Relaxed structures: Fm-3m Pd(110) on P21/c Sr2B2O5(001)

4 cells of Pd(110) on 1 of Sr2B2O5(001), with [1-10] along [010]; the film is strained by −0.9% and −3.2% in the plane and +2.5% along its normal. The learned potential PET-MAD placed the film on the substrate, for up to three pairs of terminations. DFT then relaxed up to 6 Å on each side of the interface, with the rest of the substrate held and the rest of the film rigid, and the same atoms of each slab alone.

The interface (B16O40Pd36Sr16), relaxed in r2SCAN+rVV10:
108
Lattice="5.3353 0 0 0 7.7226 0 0 0 48" pbc="T T F"
O 4.655 6.994 6.639
Sr 3.099 1.355 6.903
O 1.507 3.147 6.923
O 4.436 3.324 7.097
Sr 2.914 5.225 7.154
B 0.358 3.571 7.486
B 0.14 7.442 7.609
O 1.495 7.328 7.73
O 4.725 0.465 8.616
O 0.604 4.434 8.638
O 3.778 5.241 9.471
B 5.131 5.141 9.589
B 4.945 1.266 9.761
Sr 2.409 7.31 10.184
O 0.817 1.459 10.33
O 3.793 1.725 10.322
Sr 2.191 3.531 10.524
O 0.537 5.647 10.617
O 3.176 7.284 12.541
Sr 4.854 1.72 12.632
O 3.486 3.795 12.787
O 1.132 3.505 12.864
Sr 5.094 5.646 12.968
B 2.296 3.959 13.404
B 2.42 0.102 13.536
O 1.073 0.01 13.674
O 3.22 0.867 14.459
O 2.116 4.722 14.59
O 4.263 5.579 15.375
B 2.916 5.487 15.513
B 3.039 1.631 15.645
Sr 0.241 7.666 16.081
O 4.203 2.085 16.185
O 1.849 1.794 16.262
Sr 0.482 3.87 16.417
O 2.16 6.029 16.508
O 4.827 7.639 18.442
Sr 3.149 2.075 18.534
O 4.517 4.151 18.689
O 1.536 3.86 18.766
Sr 2.909 6.001 18.869
B 0.372 4.314 19.306
B 0.248 0.458 19.438
O 1.595 0.366 19.576
O 4.783 1.223 20.36
O 0.552 5.078 20.492
O 3.74 5.935 21.276
B 5.088 5.843 21.414
B 4.964 1.986 21.546
Sr 2.426 0.299 21.983
O 3.8 2.441 22.086
O 0.819 2.15 22.163
Sr 2.186 4.225 22.318
O 0.508 6.384 22.41
O 3.144 0.319 24.386
Sr 4.838 2.422 24.438
O 1.125 4.199 24.607
O 3.482 4.507 24.569
Sr 5.091 6.367 24.769
B 2.28 4.646 25.166
B 2.39 0.851 25.392
O 1.046 0.735 25.539
O 3.186 1.633 26.308
O 2.075 5.385 26.352
O 4.187 6.316 27.122
B 2.849 6.196 27.246
B 2.98 2.371 27.507
Sr 0.155 0.675 27.957
O 1.75 2.562 28.024
O 4.147 2.805 28.057
Sr 0.404 4.653 28.179
O 2.02 6.776 28.156
Pd 1.732 2.675 30.254
Pd 4.366 2.701 30.275
Pd 1.803 6.61 30.274
Pd 4.433 6.583 30.345
Pd 0.407 0.771 31.626
Pd 0.415 4.657 31.591
Pd 3.084 4.653 31.623
Pd 3.09 0.773 31.673
Pd 1.742 2.723 32.97
Pd 4.418 2.723 33.001
Pd 1.74 6.564 33.009
Pd 4.415 6.565 33.086
Pd 0.413 0.795 34.427
Pd 3.072 0.793 34.442
Pd 0.412 4.628 34.428
Pd 3.073 4.63 34.438
Pd 1.741 2.711 35.834
Pd 4.409 2.711 35.834
Pd 1.741 6.573 35.834
Pd 4.409 6.573 35.834
Pd 0.408 0.782 37.216
Pd 3.076 0.782 37.216
Pd 0.408 4.643 37.216
Pd 3.076 4.643 37.216
Pd 1.747 2.713 38.624
Pd 4.415 2.713 38.624
Pd 1.747 6.574 38.624
Pd 4.415 6.574 38.624
Pd 0.414 0.782 40.06
Pd 3.082 0.782 40.06
Pd 0.414 4.643 40.06
Pd 3.082 4.643 40.06
Pd 1.75 2.712 41.384
Pd 4.417 2.712 41.384
Pd 1.75 6.573 41.384
Pd 4.417 6.573 41.384

The strained slab of Fm-3m Pd(110) alone (Pd36), relaxed in r2SCAN+rVV10:
36
Lattice="5.3353 0 0 0 7.7226 0 0 0 25.6" pbc="T T F"
Pd 1.75 2.7 7.254
Pd 4.418 2.7 7.254
Pd 1.75 6.562 7.254
Pd 4.418 6.562 7.254
Pd 0.414 0.77 8.569
Pd 3.082 0.77 8.569
Pd 0.414 4.631 8.569
Pd 3.082 4.631 8.569
Pd 1.746 2.7 9.998
Pd 4.414 2.7 9.998
Pd 1.746 6.562 9.998
Pd 4.414 6.562 9.998
Pd 0.411 0.769 11.405
Pd 3.079 0.769 11.405
Pd 0.411 4.631 11.405
Pd 3.079 4.631 11.405
Pd 1.744 2.7 12.804
Pd 4.412 2.7 12.804
Pd 1.744 6.561 12.804
Pd 4.412 6.561 12.804
Pd 0.411 0.77 14.186
Pd 3.079 0.77 14.186
Pd 0.411 4.632 14.186
Pd 3.079 4.632 14.186
Pd 1.75 2.702 15.594
Pd 4.418 2.702 15.594
Pd 1.75 6.563 15.594
Pd 4.418 6.563 15.594
Pd 0.417 0.77 17.03
Pd 3.085 0.77 17.03
Pd 0.417 4.632 17.03
Pd 3.085 4.632 17.03
Pd 1.752 2.7 18.354
Pd 4.42 2.7 18.354
Pd 1.752 6.561 18.354
Pd 4.42 6.561 18.354
